Relaxed point defects in Ag2CdGeSeTe3 (P1)

Each is one defect in a periodic cell, named by the atoms that it adds and removes. Nearby atoms may have rearranged, and its site needn't be the most stable one. Unless it was free, the lattice is the bulk crystal's, which may come from another functional.

One interstitial Cd atom (Ag12Cd7Ge6Se6Te18, charge +2), loosely relaxed in r2SCAN+rVV10:
49
Lattice="-9.4664 3.2093 6.0683 -9.4726 -3.1553 -6.1063 0.0359 -12.577 -0.0794" pbc="T T T"
Ag -9.566 -9.498 -6.049
Se -7.88 -7.791 -4.762
Se -7.999 -14.283 -4.73
Te -11.078 -11.362 -4.646
Te -11.272 -4.911 -4.521
Cd -12.428 -9.307 -3.5
Ag -9.203 -6.164 -3.227
Cd -12.625 -2.865 -3.155
Ag -9.142 -12.629 -3.089
Cd -6.358 -9.182 -3.113
Cd -6.396 -3.024 -3.011
Te -10.858 -7.842 -1.602
Te -7.903 -10.87 -1.468
Te -14.268 -10.746 -1.495
Te -4.536 -7.796 -1.536
Te -14.307 -4.517 -1.509
Te -4.614 -1.495 -1.506
Cd -14.005 -7.738 -1.403
Te -7.943 -4.671 -1.359
Te -10.917 -1.504 -1.419
Ag -12.321 -5.948 -0.18
Ge -3.265 -9.535 -0.084
Ge -9.574 -9.527 0
Ge -9.531 -3.159 0.03
Ge -3.3 -3.162 -0.012
Ge -15.942 -3.13 0.032
Ag -0.151 -0.227 0
Ag -12.767 -0.006 0.02
Ge -16.081 -9.625 0.102
Ag -6.369 -6.498 0.057
Ag -6.377 -0.085 0.089
Se -11.006 -10.944 1.26
Se -4.683 -10.899 1.271
Se -4.702 -4.654 1.293
Se -10.928 -4.496 1.44
Te -8.065 -8.073 1.55
Te -14.465 -8.045 1.49
Te -14.385 -1.66 1.518
Te -8.039 -1.693 1.591
Ag -12.386 -9.367 2.774
Ag -5.959 -9.306 2.865
Cd -9.514 -6.125 2.946
Ag -6.151 -3.171 2.918
Ag -12.423 -2.961 2.904
Cd -9.504 0.283 3.028
Te -11.113 -7.762 4.549
Te -7.795 -4.695 4.646
Te -11.105 -1.365 4.648
Te -7.676 1.712 4.574

One interstitial Cd atom (Ag12Cd7Ge6Se6Te18, charge +1, atomic moments summing to 0.7 μB), loosely relaxed in r2SCAN+rVV10:
49
Lattice="-9.4664 3.2093 6.0683 -9.4726 -3.1553 -6.1063 0.0359 -12.577 -0.0794" pbc="T T T"
Ag -9.554 -9.541 -6.014
Se -7.993 -14.279 -4.775
Se -7.917 -7.774 -4.736
Te -11.12 -11.348 -4.608
Te -11.281 -4.915 -4.559
Cd -12.525 -9.313 -3.454
Ag -9.299 -6.222 -3.169
Ag -9.143 -12.65 -3.115
Cd -6.367 -9.177 -3.134
Cd -12.654 -2.928 -3.131
Cd -6.414 -2.983 -3.006
Te -10.928 -7.877 -1.559
Te -7.843 -10.932 -1.504
Te -4.544 -7.791 -1.545
Te -14.333 -4.523 -1.454
Te -4.593 -1.477 -1.536
Te -14.223 -10.805 -1.447
Cd -14.004 -7.685 -1.427
Te -7.964 -4.667 -1.391
Te -10.918 -1.527 -1.438
Ge -3.273 -9.522 -0.076
Ag -12.311 -5.927 -0.132
Ge -3.294 -3.181 -0.059
Ge -9.511 -9.544 -0.035
Ge -9.517 -3.152 0.028
Ge -15.981 -3.097 0.041
Ag -0.206 -0.201 -0.022
Ge -16.047 -9.623 0.078
Ag -6.365 -6.459 0.051
Ag -12.72 -0.06 0.072
Ag -6.332 -0.092 0.081
Se -10.972 -10.948 1.256
Se -4.669 -10.905 1.288
Se -4.715 -4.631 1.251
Te -14.453 -8.023 1.471
Se -10.899 -4.479 1.462
Te -8.009 -8.076 1.552
Te -8.026 -1.67 1.572
Te -14.412 -1.65 1.561
Ag -12.373 -9.35 2.725
Ag -5.937 -9.318 2.892
Cd -9.472 -6.141 2.935
Ag -6.144 -3.127 2.899
Ag -12.423 -2.944 2.912
Cd -9.502 0.287 3.026
Te -11.132 -7.735 4.529
Te -7.787 -4.694 4.643
Te -7.714 1.753 4.569
Te -11.058 -1.394 4.654

One interstitial Ge atom (Ag12Cd6Ge7Se6Te18, charge +2), loosely relaxed in r2SCAN+rVV10:
49
Lattice="-9.4664 3.2093 6.0683 -9.4726 -3.1553 -6.1063 0.0359 -12.577 -0.0794" pbc="T T T"
Ag -9.543 -9.606 -6.062
Se -7.985 -14.271 -4.783
Se -7.914 -7.816 -4.772
Te -11.152 -11.308 -4.602
Te -11.236 -4.944 -4.546
Cd -12.56 -9.273 -3.399
Ag -9.181 -12.631 -3.162
Ag -9.19 -6.189 -3.189
Cd -12.592 -2.91 -3.198
Cd -6.365 -9.182 -3.131
Cd -6.432 -2.992 -3.014
Te -10.811 -7.886 -1.581
Te -4.518 -7.825 -1.557
Te -4.563 -1.513 -1.56
Te -7.874 -10.932 -1.515
Te -14.192 -10.829 -1.457
Te -10.903 -1.544 -1.455
Ge -14.039 -7.554 -1.413
Te -14.27 -4.518 -1.445
Te -7.92 -4.678 -1.348
Ge -3.25 -9.547 -0.074
Ag -12.29 -6.036 -0.146
Ge -16.041 -9.667 0.009
Ge -9.516 -9.572 -0.021
Ag -6.348 -6.538 0.049
Ge -9.521 -3.173 0.026
Ge -3.271 -3.191 -0.045
Ag -0.12 -0.272 -0.04
Ag -6.347 -0.148 0.043
Ge -15.964 -3.14 0.06
Ag -12.731 -0.13 0.064
Se -11.011 -10.927 1.237
Se -4.725 -4.62 1.245
Se -4.672 -10.946 1.251
Te -14.457 -8.025 1.385
Se -10.931 -4.504 1.433
Te -8.029 -8.118 1.555
Te -14.422 -1.689 1.575
Te -8.078 -1.659 1.586
Ag -12.383 -9.292 2.731
Ag -6.087 -3.02 2.841
Ag -5.883 -9.315 2.851
Cd -9.495 -6.146 2.909
Ag -12.404 -2.947 2.913
Cd -9.539 0.324 3.026
Te -7.633 1.687 4.539
Te -11.079 -7.763 4.559
Te -7.746 -4.717 4.593
Te -11.048 -1.397 4.656

One interstitial Ge atom (Ag12Cd6Ge7Se6Te18, charge +1, atomic moments summing to 0.7 μB), loosely relaxed in r2SCAN+rVV10:
49
Lattice="-9.4664 3.2093 6.0683 -9.4726 -3.1553 -6.1063 0.0359 -12.577 -0.0794" pbc="T T T"
Ag -9.471 -9.51 -6.117
Se -7.881 -7.764 -4.768
Te -11.069 -11.275 -4.688
Se -8.127 -14.391 -4.647
Te -11.27 -4.95 -4.549
Cd -12.533 -9.321 -3.429
Cd -6.313 -9.17 -3.176
Ag -9.231 -6.201 -3.18
Cd -12.641 -2.931 -3.164
Ag -9.227 -12.61 -3.107
Cd -6.466 -3.022 -2.973
Te -10.836 -7.893 -1.58
Te -4.555 -1.518 -1.595
Te -7.843 -10.903 -1.545
Te -14.201 -10.765 -1.454
Te -4.515 -7.806 -1.536
Ge -14.135 -7.73 -1.43
Te -14.286 -4.532 -1.443
Te -10.946 -1.552 -1.433
Te -7.953 -4.709 -1.321
Ge -9.495 -9.548 -0.06
Ge -3.218 -9.535 -0.086
Ge -3.27 -3.202 -0.073
Ag -12.421 -6.171 -0.032
Ge -9.547 -3.179 0.03
Ge -15.938 -3.107 0.02
Ag -0.155 -0.29 -0.017
Ag -6.293 -0.099 0.007
Ag -6.337 -6.52 0.082
Ag -12.759 -0.078 0.051
Ge -16.121 -9.706 0.179
Se -10.96 -10.938 1.205
Se -4.703 -4.631 1.236
Se -4.652 -10.907 1.26
Te -14.337 -7.955 1.424
Se -10.954 -4.541 1.411
Te -8.042 -1.648 1.52
Te -8.039 -8.104 1.553
Te -14.42 -1.663 1.57
Ag -12.314 -9.338 2.727
Ag -6.087 -3.031 2.819
Ag -5.888 -9.273 2.856
Cd -9.466 -6.105 2.925
Ag -12.41 -2.97 2.884
Cd -9.481 0.309 2.988
Te -7.649 1.732 4.532
Te -11.058 -7.758 4.55
Te -7.703 -4.696 4.593
Te -11.043 -1.383 4.598

Se in place of one Ag atom (Ag11Cd6Ge6Se7Te18, charge +1), loosely relaxed in r2SCAN+rVV10:
48
Lattice="-9.4664 3.2093 6.0683 -9.4726 -3.1553 -6.1063 0.0359 -12.577 -0.0794" pbc="T T T"
Ag -9.501 -9.624 -6.015
Se -7.8 -14.048 -5.025
Se -7.8 -7.827 -4.765
Te -11.187 -11.205 -4.49
Te -11.42 -5.008 -4.517
Ag -9.074 -12.596 -3.324
Ag -9.185 -6.24 -3.25
Cd -6.443 -2.855 -3.215
Cd -12.681 -9.219 -3.137
Cd -6.304 -9.239 -3.081
Cd -12.717 -2.738 -2.995
Te -10.805 -7.826 -1.596
Te -4.581 -1.555 -1.557
Te -7.888 -10.928 -1.513
Te -4.52 -7.759 -1.507
Te -14.19 -4.596 -1.49
Te -7.93 -4.568 -1.52
Te -10.791 -1.478 -1.492
Te -14.179 -10.857 -1.446
Ge -9.508 -9.496 -0.058
Ag -12.495 -6.293 -0.052
Ge -3.396 -3.342 -0.082
Se -0.574 -0.512 -0.124
Ge -15.786 -9.37 -0.04
Ag -6.45 -6.396 -0.037
Ge -9.54 -3.213 0.003
Ag -6.309 -0.097 0.027
Ge -3.319 -9.413 0.092
Ge -15.777 -3.227 0.068
Ag -12.638 -0.11 0.054
Se -10.935 -10.903 1.257
Se -4.749 -10.876 1.339
Se -4.772 -4.694 1.317
Te -14.265 -7.85 1.43
Se -10.933 -4.635 1.357
Te -8.034 -8.028 1.523
Te -8.014 -1.716 1.509
Te -14.329 -1.691 1.593
Ag -12.414 -9.379 2.717
Ag -6.066 -3.068 2.892
Ag -12.298 -3.035 2.88
Ag -6.092 -9.326 2.993
Cd -9.451 -6.114 3.038
Cd -9.511 0.182 2.957
Te -11.276 -7.699 4.602
Te -7.686 -4.599 4.558
Te -11.04 -1.444 4.684
Te -7.705 1.553 4.676

Se in place of one Cd atom (Ag12Cd5Ge6Se7Te18, charge +2), relaxed in r2SCAN+rVV10:
48
Lattice="-9.4664 3.2093 6.0683 -9.4726 -3.1553 -6.1063 0.0359 -12.577 -0.0794" pbc="T T T"
Ag -9.53 -3.271 -6.066
Se -7.879 -14.05 -4.885
Se -7.915 -7.779 -4.771
Te -11.192 -11.201 -4.624
Te -11.263 -4.857 -4.586
Ag -9.211 -12.525 -3.256
Cd -6.403 -9.239 -3.152
Ag -9.241 -6.158 -3.217
Cd -12.627 -9.267 -3.147
Se -6.442 -3.071 -3.073
Cd -12.728 -2.942 -3.076
Te -4.524 -7.866 -1.585
Te -10.844 -7.776 -1.589
Te -14.213 -10.907 -1.5
Te -7.921 -10.908 -1.489
Te -4.587 -1.613 -1.495
Te -10.897 -1.499 -1.508
Te -7.848 -4.71 -1.383
Te -14.25 -4.581 -1.356
Ge -9.54 -9.454 -0.068
Ge -15.848 -9.448 -0.099
Ge -3.241 -9.532 -0.041
Ag -12.658 -6.457 0.003
Ag -0.045 -6.418 -0.018
Ge -3.236 -3.298 0.041
Ge -15.973 -3.174 -0.016
Ge -9.547 -3.115 0.016
Ag -6.344 -0.115 0.029
Ag -6.223 -6.504 0.098
Ag -12.711 -0.112 0.091
Se -10.981 -10.87 1.221
Se -10.974 -4.618 1.217
Se -4.684 -10.94 1.254
Se -4.694 -4.637 1.365
Te -14.391 -7.994 1.506
Te -8.066 -7.968 1.512
Te -14.354 -1.751 1.628
Te -8.049 -1.676 1.586
Ag -12.415 -9.393 2.815
Ag -6.01 -9.309 2.771
Ag -12.254 -3.132 2.903
Ag -6.046 -3.022 2.91
Cd -9.556 -6.039 2.973
Cd -9.505 0.354 2.983
Te -7.703 -4.618 4.519
Te -11.107 -7.771 4.565
Te -11.042 -1.391 4.597
Te -7.673 1.732 4.582

Se in place of one Cd atom (Ag12Cd5Ge6Se7Te18, charge +1, atomic moments summing to 0.7 μB), relaxed in r2SCAN+rVV10:
48
Lattice="-9.4664 3.2093 6.0683 -9.4726 -3.1553 -6.1063 0.0359 -12.577 -0.0794" pbc="T T T"
Se -7.645 -14.144 -4.914
Se -7.864 -7.752 -4.804
Te -11.14 -11.209 -4.648
Te -11.077 -4.847 -4.579
Ag -9.098 -12.631 -3.445
Cd -6.404 -9.26 -3.18
Cd -12.527 -9.213 -3.182
Ag -9.052 -6.116 -3.134
Cd -12.676 -3.004 -3.127
Se -6.413 -3.064 -2.435
Te -8.016 -10.914 -1.571
Te -14.17 -10.806 -1.579
Te -4.558 -7.874 -1.572
Te -10.771 -7.73 -1.585
Te -10.838 -1.526 -1.613
Te -14.271 -4.665 -1.528
Te -4.658 -1.539 -1.221
Te -7.845 -4.762 -1.076
Ge -15.883 -9.442 -0.167
Ge -9.58 -9.478 -0.053
Ag -12.658 -6.414 -0.06
Ge -15.881 -3.199 -0.098
Ag -12.686 -0.126 -0.089
Ge -3.229 -9.517 -0.05
Ag -0.006 -6.372 -0.025
Ge -9.643 -3.124 0.048
Ag -18.88 0.06 -0.019
Ge -3.126 -3.26 0.093
Ag -6.498 0.096 0.16
Ag -6.165 -6.663 0.274
Se -11.065 -10.889 1.203
Se -4.648 -10.903 1.297
Se -11.078 -4.592 1.271
Se -4.625 -4.628 1.348
Te -14.401 -7.963 1.416
Te -14.401 -1.674 1.418
Te -8.125 -8.069 1.599
Te -8.136 -1.651 1.581
Ag -12.56 -9.451 2.822
Ag -5.988 -9.324 2.847
Ag -6.133 -3.079 2.789
Ag -12.49 -3.024 2.814
Cd -9.633 -6.073 2.955
Cd -9.59 0.347 2.988
Te -7.761 -4.621 4.446
Te -11.168 -7.824 4.545
Te -7.694 1.669 4.527
Te -11.099 -1.439 4.564

Te in place of one Ag atom (Ag11Cd6Ge6Se6Te19, charge +3), loosely relaxed in r2SCAN+rVV10:
48
Lattice="-9.4664 3.2093 6.0683 -9.4726 -3.1553 -6.1063 0.0359 -12.577 -0.0794" pbc="T T T"
Ag -9.463 -9.533 -6.124
Se -7.748 -14.278 -4.966
Se -7.85 -7.774 -4.811
Te -11.352 -11.028 -4.712
Te -11.219 -4.944 -4.544
Cd -6.317 -9.219 -3.254
Cd -12.773 -3.017 -3.257
Te -9.329 -12.549 -3.217
Ag -9.169 -6.203 -3.236
Cd -6.267 -3.015 -3.087
Cd -12.762 -9.029 -2.993
Te -10.795 -7.751 -1.554
Te -14.241 -10.869 -1.528
Te -4.563 -7.845 -1.522
Te -7.89 -4.622 -1.459
Te -4.538 -1.536 -1.494
Te -14.169 -4.601 -1.424
Te -11.048 -1.541 -1.423
Te -7.879 -10.819 -1.338
Ge -3.274 -9.624 -0.132
Ge -15.857 -9.43 -0.1
Ag -12.645 -6.442 0.027
Ag -6.372 -6.435 0.034
Ge -15.859 -3.176 -0.047
Ge -3.269 -3.242 0.005
Ag -0.096 -0.264 -0.01
Ge -9.655 -9.416 0.07
Ge -9.437 -3.216 0.055
Ag -6.372 -0.221 0.067
Ag -12.778 0.012 0.142
Se -4.739 -10.922 1.224
Se -10.997 -4.58 1.228
Se -10.992 -10.944 1.299
Se -4.716 -4.658 1.279
Te -14.35 -8.04 1.522
Te -14.314 -1.769 1.542
Te -8.08 -7.991 1.566
Te -8.045 -1.716 1.637
Ag -6.026 -9.321 2.804
Ag -12.327 -9.366 2.858
Cd -9.516 -5.952 2.944
Ag -12.356 -3.146 2.907
Ag -5.949 -3.036 2.881
Cd -9.519 0.25 3.069
Te -7.66 -4.582 4.516
Te -10.998 -7.73 4.558
Te -11.107 -1.452 4.623
Te -7.651 1.669 4.553

Te in place of one Ag atom (Ag11Cd6Ge6Se6Te19, charge +1), relaxed in r2SCAN+rVV10:
48
Lattice="-9.4664 3.2093 6.0683 -9.4726 -3.1553 -6.1063 0.0359 -12.577 -0.0794" pbc="T T T"
Ag -9.506 -9.661 -6
Se -7.768 -14.012 -5.046
Se -7.813 -7.817 -4.781
Te -11.204 -11.207 -4.469
Te -11.64 -5.153 -4.32
Ag -9.048 -12.568 -3.342
Ag -9.207 -6.201 -3.313
Cd -6.457 -2.854 -3.22
Cd -12.685 -9.181 -3.149
Cd -6.321 -9.214 -3.085
Cd -12.747 -2.668 -2.975
Te -10.774 -7.834 -1.606
Te -4.576 -1.579 -1.563
Te -7.869 -10.93 -1.504
Te -4.539 -7.726 -1.528
Te -14.147 -4.599 -1.487
Te -7.946 -4.574 -1.536
Te -10.77 -1.452 -1.501
Te -14.149 -10.84 -1.445
Ge -9.524 -9.526 -0.057
Ag -6.519 -6.447 -0.058
Ag -12.478 -6.329 -0.054
Ge -3.449 -3.39 -0.068
Ge -15.739 -9.333 -0.046
Ge -9.539 -3.203 -0.007
Te -0.565 -0.574 -0.031
Ag -6.313 -0.133 0.014
Ge -3.33 -9.37 0.071
Ge -15.74 -3.255 0.07
Ag -12.639 -0.13 0.054
Se -10.952 -10.924 1.272
Se -4.741 -10.874 1.289
Se -4.845 -4.755 1.302
Se -10.945 -4.612 1.336
Te -8.06 -8.058 1.541
Te -14.245 -7.833 1.465
Te -8.015 -1.723 1.519
Te -14.336 -1.687 1.602
Ag -12.387 -9.373 2.754
Ag -6.03 -3.06 2.896
Ag -12.278 -3.003 2.882
Ag -6.028 -9.289 2.951
Cd -9.418 -6.048 2.992
Cd -9.521 0.167 2.967
Te -11.267 -7.609 4.568
Te -7.661 -4.571 4.56
Te -7.594 1.504 4.601
Te -11.034 -1.447 4.724

Te in place of one Cd atom (Ag12Cd5Ge6Se6Te19, charge +2), relaxed in r2SCAN+rVV10:
48
Lattice="-9.4664 3.2093 6.0683 -9.4726 -3.1553 -6.1063 0.0359 -12.577 -0.0794" pbc="T T T"
Se -8.005 -13.959 -5.032
Se -7.914 -7.79 -4.777
Te -11.199 -11.192 -4.622
Te -11.228 -4.879 -4.532
Ag -9.205 -12.489 -3.237
Cd -6.395 -9.235 -3.159
Ag -9.204 -6.189 -3.177
Cd -12.634 -9.275 -3.127
Te -6.48 -2.961 -3.137
Cd -12.714 -2.933 -3.078
Te -4.543 -7.867 -1.561
Te -10.847 -7.795 -1.572
Te -14.235 -10.906 -1.495
Te -7.898 -10.899 -1.474
Te -10.871 -1.505 -1.524
Te -14.225 -4.599 -1.376
Te -4.498 -1.563 -1.418
Te -7.866 -4.754 -1.293
Ge -15.873 -9.397 -0.153
Ge -9.544 -9.469 -0.059
Ge -3.239 -9.534 -0.038
Ag -12.675 -6.489 0.015
Ag -0.033 -6.443 -0.019
Ge -15.97 -3.211 -0.046
Ge -9.575 -3.138 0.03
Ag -0.102 -0.198 -0.018
Ge -3.196 -3.306 0.077
Ag -12.693 -0.106 0.063
Ag -6.356 -0.12 0.052
Ag -6.216 -6.549 0.169
Se -10.989 -10.887 1.221
Se -11.019 -4.618 1.231
Se -4.677 -10.942 1.26
Se -4.678 -4.645 1.366
Te -14.412 -8.021 1.518
Te -8.103 -7.988 1.554
Te -14.326 -1.791 1.573
Te -8.075 -1.677 1.578
Ag -12.381 -9.366 2.795
Ag -6.001 -9.298 2.754
Ag -6.014 -2.976 2.849
Cd -9.564 -6.002 2.977
Ag -12.263 -3.144 2.953
Cd -9.511 0.35 2.987
Te -7.683 -4.559 4.456
Te -11.1 -7.746 4.559
Te -11.026 -1.394 4.613
Te -7.654 1.717 4.564

Te in place of one Cd atom (Ag12Cd5Ge6Se6Te19, charge +1, atomic moments summing to 0.6 μB), relaxed in r2SCAN+rVV10:
48
Lattice="-9.4664 3.2093 6.0683 -9.4726 -3.1553 -6.1063 0.0359 -12.577 -0.0794" pbc="T T T"
Ag -9.429 -9.603 -6.121
Se -8.027 -13.831 -5.226
Se -7.882 -7.773 -4.759
Te -11.157 -11.204 -4.639
Te -11.158 -4.898 -4.479
Te -7.013 -3.162 -3.458
Ag -9.162 -12.53 -3.244
Cd -12.57 -9.272 -3.141
Cd -6.38 -9.251 -3.15
Ag -9.104 -6.185 -3.072
Cd -12.671 -2.938 -3.103
Te -14.192 -10.875 -1.5
Te -7.874 -10.928 -1.456
Te -10.807 -7.824 -1.547
Te -4.569 -7.848 -1.516
Te -4.623 -1.751 -1.533
Te -10.845 -1.526 -1.513
Te -14.198 -4.604 -1.405
Te -7.846 -4.795 -1.084
Ge -15.814 -9.29 -0.22
Ge -15.925 -3.215 -0.054
Ag -0.114 -0.268 -0.07
Ge -9.536 -9.506 -0.03
Ge -3.226 -9.538 -0.045
Ag -12.605 -6.442 0.017
Ag -6.254 -0.17 0.002
Ge -9.567 -3.175 0.065
Ge -3.198 -3.222 0.072
Ag -12.655 -0.108 0.058
Ag -6.166 -6.598 0.336
Se -11.011 -10.886 1.258
Se -4.662 -10.94 1.263
Se -11.096 -4.533 1.322
Se -4.614 -4.616 1.403
Te -14.357 -7.981 1.493
Te -8.092 -1.614 1.549
Te -8.143 -8.034 1.631
Te -14.428 -1.674 1.561
Ag -5.962 -9.266 2.755
Ag -6 -2.893 2.768
Ag -12.478 -9.465 2.894
Cd -9.612 -5.984 2.982
Ag -12.377 -3.005 2.992
Cd -9.553 0.319 3.018
Te -7.665 -4.51 4.36
Te -11.127 -7.773 4.539
Te -7.627 1.689 4.525
Te -11.016 -1.396 4.686

Te in place of one Ge atom (Ag12Cd6Ge5Se6Te19, charge +1, atomic moments summing to 0.7 μB), relaxed in r2SCAN+rVV10:
48
Lattice="-9.4664 3.2093 6.0683 -9.4726 -3.1553 -6.1063 0.0359 -12.577 -0.0794" pbc="T T T"
Ag -9.47 -9.54 -6.12
Se -7.84 -7.824 -4.761
Se -8.088 -14.381 -4.629
Te -11.156 -11.152 -4.613
Te -11.285 -4.962 -4.501
Cd -12.598 -9.119 -3.251
Ag -9.228 -12.528 -3.214
Ag -9.175 -6.209 -3.231
Cd -6.343 -9.234 -3.075
Cd -12.684 -2.933 -3.101
Cd -6.418 -3.067 -2.989
Te -14.081 -10.918 -1.614
Te -10.795 -7.814 -1.577
Te -7.899 -10.944 -1.458
Te -4.515 -7.815 -1.505
Te -14.243 -4.6 -1.467
Te -10.892 -1.526 -1.492
Te -4.572 -1.544 -1.538
Te -7.94 -4.711 -1.325
Ag -12.545 -6.32 -0.072
Te -16.008 -9.505 -0.021
Ge -9.561 -9.514 -0.034
Ge -3.191 -9.512 -0.04
Ge -15.888 -3.202 -0.011
Ge -9.583 -3.207 -0.003
Ge -3.272 -3.217 -0.024
Ag -0.133 -0.326 0.047
Ag -6.368 -6.545 0.098
Ag -6.343 -0.16 0.064
Ag -12.695 -0.127 0.061
Se -4.632 -10.947 1.227
Se -4.725 -4.634 1.243
Se -11.03 -10.896 1.258
Se -11.042 -4.571 1.308
Te -14.197 -7.846 1.522
Te -14.399 -1.712 1.542
Te -8.086 -8.098 1.592
Te -8.125 -1.678 1.561
Ag -5.973 -2.905 2.697
Ag -5.958 -9.396 2.819
Ag -12.315 -9.307 2.896
Cd -9.518 -6.018 2.891
Ag -12.398 -3.021 2.891
Cd -9.563 0.315 3.02
Te -7.727 -4.38 4.284
Te -10.968 -7.705 4.622
Te -11.083 -1.409 4.627
Te -7.672 1.655 4.573

Ag in place of one Se atom (Ag13Cd6Ge6Se5Te18, charge +1), loosely relaxed in r2SCAN+rVV10:
48
Lattice="-9.4664 3.2093 6.0683 -9.4726 -3.1553 -6.1063 0.0359 -12.577 -0.0794" pbc="T T T"
Ag -9.443 -9.609 -6.083
Se -7.841 -7.811 -4.741
Te -11.029 -11.257 -4.495
Te -11.348 -5.059 -4.441
Cd -7.09 -2.371 -3.371
Ag -9.085 -12.797 -3.119
Cd -12.594 -9.255 -3.148
Cd -6.283 -9.227 -3.105
Ag -9.148 -6.269 -3.091
Cd -12.729 -2.966 -3.095
Te -4.609 -1.703 -1.697
Te -4.383 -7.817 -1.579
Te -7.843 -10.94 -1.488
Te -10.831 -7.825 -1.507
Te -7.837 -4.492 -1.531
Te -14.135 -10.897 -1.39
Te -10.936 -1.578 -1.443
Te -14.227 -4.602 -1.349
Ag -6.3 -6.425 -0.083
Ag -0.305 -0.687 -0.128
Ge -15.819 -9.47 0.025
Ge -9.493 -9.521 -0.028
Ge -3.154 -9.49 0.036
Ge -3.344 -3.289 -0.025
Ge -9.526 -3.246 0.009
Ag -6.214 -0.198 -0.045
Ag -12.578 -6.371 0.077
Ge -15.863 -3.145 0.083
Ag -12.709 -0.216 0.229
Ag -18.043 -10.69 0.446
Se -10.932 -10.9 1.291
Se -4.647 -10.919 1.253
Se -4.719 -4.711 1.341
Se -11.01 -4.554 1.369
Te -7.96 -7.989 1.48
Te -8.01 -1.7 1.504
Te -14.269 -8.007 1.559
Te -14.677 -1.473 1.72
Ag -12.451 -2.78 2.708
Ag -5.926 -9.272 2.867
Cd -9.398 -5.995 2.9
Ag -5.996 -2.989 2.859
Ag -12.25 -9.368 2.985
Cd -9.502 0.193 3.007
Te -7.582 -4.596 4.55
Te -7.639 1.649 4.557
Te -10.861 -7.71 4.73
Te -11.071 -1.463 4.665

Ag in place of one Se atom (Ag13Cd6Ge6Se5Te18, charge -1), relaxed in r2SCAN+rVV10:
48
Lattice="-9.4664 3.2093 6.0683 -9.4726 -3.1553 -6.1063 0.0359 -12.577 -0.0794" pbc="T T T"
Ag -9.537 -3.616 -5.911
Ag -8.975 -13.526 -5.508
Se -7.853 -7.786 -4.768
Te -10.947 -11.283 -4.656
Te -11.329 -5.018 -4.429
Cd -7.916 -2.628 -3.541
Cd -12.527 -9.327 -3.155
Cd -6.205 -9.237 -3.242
Ag -9.109 -6.203 -3.089
Cd -12.707 -2.883 -3.127
Ag -9.235 -12.78 -2.898
Te -4.653 -1.855 -1.759
Te -4.402 -7.765 -1.634
Te -14.095 -10.919 -1.483
Te -7.819 -10.869 -1.547
Te -10.798 -7.808 -1.538
Te -14.227 -4.531 -1.395
Te -7.827 -4.518 -1.366
Te -11.076 -1.546 -1.255
Ag -18.794 -6.378 -0.156
Ag -6.219 -0.226 -0.207
Ge -3.154 -9.478 -0.078
Ge -3.258 -3.243 -0.084
Ge -15.956 -9.572 -0.039
Ge -9.477 -9.496 -0.041
Ag -6.23 -6.461 -0.001
Ag -12.557 -6.314 0.028
Ge -9.552 -3.219 0.079
Ge -15.866 -3.11 0.067
Ag -12.887 -0.194 0.355
Se -4.631 -10.918 1.157
Se -10.931 -10.884 1.263
Se -4.583 -4.697 1.312
Te -14.262 -8.004 1.423
Se -11.044 -4.504 1.442
Te -7.983 -7.981 1.509
Te -7.98 -1.627 1.463
Te -14.86 -1.443 1.824
Ag -12.532 -2.624 2.592
Ag -5.918 -9.32 2.804
Ag -5.908 -2.954 2.762
Ag -12.398 -9.456 2.941
Cd -9.413 -5.965 2.947
Cd -9.47 0.241 2.978
Te -7.491 -4.565 4.375
Te -10.934 -7.762 4.625
Te -11.03 -1.461 4.594
Te -7.672 1.694 4.575

Ag in place of one Se atom (Ag13Cd6Ge6Se5Te18, charge -3), relaxed in r2SCAN+rVV10:
48
Lattice="-9.4664 3.2093 6.0683 -9.4726 -3.1553 -6.1063 0.0359 -12.577 -0.0794" pbc="T T T"
Ag -9.163 -13.376 -5.519
Te -10.553 -10.905 -4.716
Se -7.77 -7.682 -4.726
Te -11.292 -5.021 -4.447
Cd -7.988 -2.488 -3.646
Cd -12.402 -9.372 -3.234
Cd -6.208 -9.268 -3.218
Cd -12.834 -3.03 -3.06
Ag -9.142 -6.24 -3.026
Ag -9.27 -12.624 -2.885
Te -4.58 -1.918 -1.797
Te -4.429 -7.779 -1.709
Te -14.056 -10.965 -1.641
Te -10.828 -7.811 -1.468
Te -7.819 -4.443 -1.457
Te -7.705 -10.919 -1.425
Te -11.077 -1.583 -1.355
Te -14.286 -4.63 -1.237
Ag -18.434 -6.168 -0.311
Ge -15.961 -9.728 -0.101
Ag -6.21 -6.409 -0.131
Ge -3.199 -3.277 -0.085
Ag -6.186 -0.477 -0.143
Ge -9.396 -9.485 -0.047
Ge -9.59 -3.257 0.042
Ge -15.802 -2.982 0.129
Ag -0.187 -0.314 0.108
Ag -12.578 -6.416 0.183
Ge -3.316 -9.414 0.299
Ag -12.786 -0.125 0.257
Se -4.916 -11.3 1.314
Se -10.874 -10.866 1.251
Se -4.551 -4.693 1.31
Te -14.353 -8.133 1.451
Te -7.944 -7.904 1.462
Se -11.088 -4.507 1.451
Te -8.052 -1.692 1.47
Te -14.807 -1.212 1.79
Ag -12.633 -2.676 2.631
Ag -5.892 -2.924 2.746
Ag -5.994 -9.424 2.755
Ag -12.356 -9.457 2.94
Cd -9.521 -6.038 2.986
Cd -9.457 0.24 2.994
Te -7.431 -4.698 4.274
Te -11.009 -1.503 4.557
Te -7.73 1.711 4.629
Te -11.097 -7.68 4.666
